Relaxed crystal structures

Hf4BN3 (Cmcm), relaxed in r2SCAN:
{"group": "Cmcm", "cell": {"a": 3.264, "b": 36.643, "c": 3.185}, "sites": [["Hf", "4c", 0, 0.0364, 0.25], ["Hf", "4c", 0, 0.1566, 0.25], ["Hf", "4c", 0, 0.2797, 0.25], ["Hf", "4c", 0, 0.4061, 0.25], ["B", "4c", 0, 0.4867, 0.25], ["N", "4c", 0, 0.0978, 0.25], ["N", "4c", 0, 0.218, 0.25], ["N", "4c", 0, 0.3429, 0.25]]}

Hf2IrN2 (I4/mmm), relaxed in r2SCAN:
{"group": "I4/mmm", "cell": {"a": 3.683, "c": 11.016}, "sites": [["Hf", "4e", 0, 0, 0.3399], ["Ir", "2a", 0, 0, 0], ["N", "4d", 0, 0.5, 0.25]]}

Hf2IrN2 (P-3m1), relaxed in r2SCAN:
{"group": "P-3m1", "cell": {"a": 3.446, "c": 7.137}, "sites": [["Hf", "2d", "1/3", "2/3", 0.3043], ["Ir", "1a", 0, 0, 0], ["N", "2d", "1/3", "2/3", 0.6251]]}

Hf2IrN2 (I4/mmm), relaxed in PBEsol:
{"group": "I4/mmm", "cell": {"a": 3.15, "c": 12.236}, "sites": [["Hf", "4e", 0, 0, 0.3504], ["Ir", "2a", 0, 0, 0], ["N", "4e", 0, 0, 0.1707]]}
